Relaxed crystal structures

V2RuB2 (P4/mbm), relaxed in r2SCAN:
{"group": "P4/mbm", "cell": {"a": 5.739, "c": 3.023}, "sites": [["V", "4h", 0.1723, 0.6723, 0.5], ["Ru", "2a", 0, 0, 0], ["B", "4g", 0.3884, 0.8884, 0]]}

Ca2Ru3B5 (C2), relaxed in r2SCAN:
{"group": "C2", "cell": {"a": 10.329, "b": 4.052, "c": 7.952, "beta": 124.14}, "sites": [["Ca", "4c", 0.1618, 0, 0.762], ["Ru", "2a", 0, 0.2244, 0], ["Ru", "4c", 0.1336, 0.4895, 0.4034], ["B", "2b", 0, 0.4977, 0.5], ["B", "4c", 0.0317, 0.7283, 0.1209], ["B", "4c", 0.1459, 0.008, 0.3118]]}

RuB (F-43m), relaxed in r2SCAN:
{"group": "F-43m", "cell": {"a": 4.671}, "sites": [["Ru", "4a", 0, 0, 0], ["B", "4c", 0.25, 0.25, 0.25]]}

CaRu3B2 (P6/mmm), relaxed in r2SCAN:
{"group": "P6/mmm", "cell": {"a": 5.582, "c": 2.931}, "sites": [["Ca", "1a", 0, 0, 0], ["Ru", "3g", 0.5, 0, 0.5], ["B", "2c", "1/3", "2/3", 0]]}
